Relaxed structures: Pa-3 PtAs2(100) on Fd-3m ZnGa2O4(100)

1 cell of PtAs2(100) on 1 of ZnGa2O4(100), with [010] along [011]; the film is strained by −1.8% and −1.8% in the plane and +1.2% along its normal. The learned potential PET-MAD placed the film on the substrate, for up to three pairs of terminations. DFT then relaxed up to 6 Å on each side of the interface, with the rest of the substrate held and the rest of the film rigid, and the same atoms of each slab alone.

The interface (32 As, 18 Ga, 36 O, 16 Pt and 9 Zn atoms), relaxed in r2SCAN+rVV10:
111
Lattice="5.8848 0 0 0 5.8848 0 0 0 56" pbc="T T F"
O 1.43 2.676 6.579
O 4.224 3.878 6.598
Ga 5.842 3.439 6.941
Zn 2.922 2.997 7.634
O 5.827 1.24 8.736
O 0.058 4.543 8.687
Ga 1.42 0.058 8.939
O 2.95 1.308 8.86
O 2.896 4.616 8.942
Ga 4.431 5.833 8.885
Zn 0.006 2.873 9.865
O 4.273 5.873 10.844
O 1.605 0.027 10.872
Ga 2.963 1.48 10.897
Ga 2.927 4.418 10.915
O 1.61 2.937 10.994
O 4.279 2.945 10.991
Zn 5.872 0.001 11.98
O 2.942 1.605 12.892
O 2.942 4.279 12.892
Ga 1.471 2.942 12.987
Ga 4.414 2.942 12.987
O 0 1.605 13.082
O 0 4.279 13.082
Zn 2.942 0 14.027
O 1.337 2.942 14.973
O 4.548 2.942 14.973
Ga 0 1.471 15.068
Ga 0 4.414 15.068
O 1.337 0 15.162
O 4.548 0 15.162
Zn 2.942 2.942 16.108
Ga 1.471 0 17.148
Ga 4.414 0 17.148
O 0 1.337 17.053
O 0 4.548 17.053
O 2.942 1.337 17.243
O 2.942 4.548 17.243
Zn 0 2.942 18.188
O 1.605 0 19.134
O 4.279 0 19.134
Ga 2.942 1.471 19.229
Ga 2.942 4.414 19.229
O 1.605 2.942 19.324
O 4.279 2.942 19.324
Zn 0.002 5.843 20.258
O 2.941 1.611 21.225
O 2.938 4.277 21.228
O 0.012 1.602 21.33
Ga 1.468 2.946 21.302
Ga 4.423 2.962 21.286
O 0.027 4.26 21.408
Zn 2.991 0.003 22.378
Ga 5.823 1.379 23.24
O 1.252 2.884 23.322
O 4.561 2.9 23.266
O 4.649 5.83 23.37
Ga 5.839 4.385 23.466
O 1.343 0.011 23.57
Zn 2.919 3.011 24.337
O 3.347 1.351 25.292
Ga 1.876 0.142 25.42
O 2.729 4.4 25.582
As 5.639 4.409 26.504
As 4.138 1.582 26.894
Pt 0.482 0.76 27.364
Pt 3.412 3.795 27.52
As 1.093 3.087 28.049
As 2.709 0.151 28.208
As 5.633 0.156 29.712
As 4.042 3.117 29.756
Pt 0.414 3.78 30.425
Pt 3.36 0.849 30.469
As 1.085 1.524 31.155
As 2.669 4.472 31.173
As 4.04 1.522 32.745
As 5.639 4.471 32.739
Pt 0.421 0.85 33.466
Pt 3.363 3.793 33.467
As 2.686 0.181 34.188
As 1.086 3.114 34.186
As 5.627 0.175 35.777
As 4.032 3.113 35.777
Pt 3.363 0.848 36.501
Pt 0.423 3.79 36.5
As 1.097 1.516 37.221
As 2.7 4.469 37.225
As 4.04 1.522 38.815
As 5.639 4.471 38.809
Pt 0.421 0.85 39.535
Pt 3.363 3.793 39.537
As 2.686 0.181 40.258
As 1.086 3.114 40.256
As 5.627 0.175 41.846
As 4.032 3.113 41.846
Pt 3.363 0.848 42.571
Pt 0.423 3.79 42.57
As 1.097 1.516 43.29
As 2.7 4.469 43.295
As 4.055 1.526 44.886
As 5.625 4.47 44.883
Pt 0.423 0.834 45.601
Pt 3.374 3.777 45.6
As 2.692 0.153 46.291
As 1.103 3.095 46.287
As 5.644 0.186 47.998
As 4.038 3.132 47.999
Pt 3.316 0.844 48.508
Pt 0.482 3.782 48.505
As 1.152 1.605 49.356
As 2.645 4.551 49.356

The strained slab of Pa-3 PtAs2(100) alone (32 As and 16 Pt atoms), relaxed in r2SCAN+rVV10:
48
Lattice="5.8848 0 0 0 5.8848 0 0 0 35.84" pbc="T T F"
As 4.078 1.752 6.575
As 5.593 4.694 6.574
Pt 0.371 0.968 7.466
Pt 3.415 3.911 7.467
As 2.706 0.314 7.96
As 1.08 3.257 7.959
As 5.63 0.161 9.634
As 4.041 3.104 9.636
Pt 3.355 0.86 10.335
Pt 0.432 3.803 10.334
As 1.101 1.542 11.056
As 2.686 4.484 11.058
As 4.037 1.538 12.649
As 5.637 4.488 12.644
Pt 0.419 0.867 13.37
Pt 3.361 3.809 13.371
As 2.683 0.198 14.092
As 1.084 3.13 14.091
As 5.625 0.191 15.681
As 4.03 3.129 15.681
Pt 3.361 0.865 16.406
Pt 0.42 3.806 16.405
As 1.094 1.532 17.125
As 2.697 4.486 17.13
As 4.037 1.538 18.719
As 5.637 4.488 18.714
Pt 0.419 0.867 19.44
Pt 3.361 3.809 19.441
As 2.683 0.198 20.162
As 1.084 3.13 20.161
As 5.625 0.191 21.751
As 4.03 3.129 21.751
Pt 3.361 0.865 22.476
Pt 0.42 3.806 22.475
As 1.094 1.532 23.195
As 2.697 4.486 23.2
As 4.052 1.542 24.791
As 5.622 4.487 24.787
Pt 0.42 0.85 25.505
Pt 3.372 3.793 25.505
As 2.689 0.169 26.196
As 1.1 3.111 26.192
As 5.641 0.202 27.902
As 4.035 3.148 27.904
Pt 3.314 0.86 28.413
Pt 0.48 3.799 28.41
As 1.149 1.621 29.261
As 2.642 4.567 29.26

The interface (32 As, 18 Ga, 36 O, 16 Pt and 9 Zn atoms), relaxed in r2SCAN+rVV10:
111
Lattice="5.8848 0 0 0 5.8848 0 0 0 56" pbc="T T F"
O 1.332 3.342 6.551
O 4.409 5.254 6.939
Ga 5.814 4.226 7.022
Zn 2.412 2.984 8.018
Ga 4.343 5.882 8.74
O 5.83 1.241 8.868
O 2.846 1.336 8.957
O 0.041 4.487 8.955
O 2.821 4.586 9.094
Ga 1.335 0.024 9.184
Zn 5.871 2.815 10.021
O 4.246 0.009 10.9
O 1.597 0.03 11.062
Ga 2.969 1.47 11.052
O 1.618 2.926 11.136
O 4.271 2.94 11.136
Ga 2.954 4.426 11.052
Zn 5.804 0 12.097
O 2.942 1.605 13.031
O 2.942 4.279 13.031
Ga 1.471 2.942 13.126
Ga 4.414 2.942 13.126
O 0 1.605 13.221
O 0 4.279 13.221
Zn 2.942 0 14.167
O 1.337 2.942 15.112
O 4.548 2.942 15.112
Ga 0 1.471 15.207
Ga 0 4.414 15.207
O 1.337 0 15.302
O 4.548 0 15.302
Zn 2.942 2.942 16.247
O 0 1.337 17.192
O 0 4.548 17.192
Ga 1.471 0 17.287
Ga 4.414 0 17.287
O 2.942 1.337 17.382
O 2.942 4.548 17.382
Zn 0 2.942 18.328
O 1.605 0 19.273
O 4.279 0 19.273
Ga 2.942 1.471 19.368
Ga 2.942 4.414 19.368
O 1.605 2.942 19.463
O 4.279 2.942 19.463
Zn 5.884 5.847 20.396
O 2.949 1.601 21.347
Ga 4.402 2.951 21.436
O 2.944 4.284 21.366
O 0.008 1.615 21.463
Ga 1.496 2.937 21.459
O 0.023 4.239 21.53
Zn 2.987 0.02 22.541
Ga 5.828 1.399 23.358
O 1.333 2.86 23.458
O 4.529 2.895 23.465
Ga 5.832 4.372 23.51
O 4.655 5.845 23.476
O 1.328 0.001 23.658
Zn 2.915 3.016 24.78
O 3.133 1.099 25.352
O 0.255 4.346 25.403
Ga 1.478 0.05 25.563
As 5.463 3.518 26.821
As 3.946 0.584 26.858
Pt 3.199 4.235 27.343
Pt 0.315 1.269 27.425
As 2.541 2 28.187
As 0.967 4.898 28.222
As 5.475 2.024 29.791
As 3.893 4.96 29.781
Pt 3.21 1.352 30.515
Pt 0.281 4.287 30.527
As 0.946 0.67 31.227
As 2.547 3.611 31.231
As 3.888 0.677 32.811
As 5.488 3.612 32.806
Pt 0.27 1.348 33.532
Pt 3.212 4.291 33.533
As 2.534 2.018 34.254
As 0.935 4.97 34.253
As 5.476 2.024 35.843
As 3.881 4.971 35.843
Pt 3.212 1.351 36.568
Pt 0.271 4.294 36.567
As 0.946 0.683 37.287
As 2.548 3.614 37.292
As 3.888 0.677 38.881
As 5.488 3.612 38.876
Pt 0.27 1.348 39.602
Pt 3.212 4.291 39.603
As 2.534 2.018 40.324
As 0.935 4.97 40.323
As 5.476 2.024 41.913
As 3.881 4.971 41.913
Pt 3.212 1.351 42.638
Pt 0.271 4.294 42.637
As 0.946 0.683 43.357
As 2.548 3.614 43.362
As 5.473 3.613 44.949
As 3.903 0.673 44.953
Pt 0.271 1.365 45.667
Pt 3.223 4.307 45.667
As 2.541 2.046 46.358
As 0.952 4.989 46.354
As 5.492 2.013 48.064
As 3.887 4.952 48.066
Pt 3.165 1.355 48.575
Pt 0.331 4.301 48.572
As 1 0.594 49.422
As 2.493 3.533 49.422
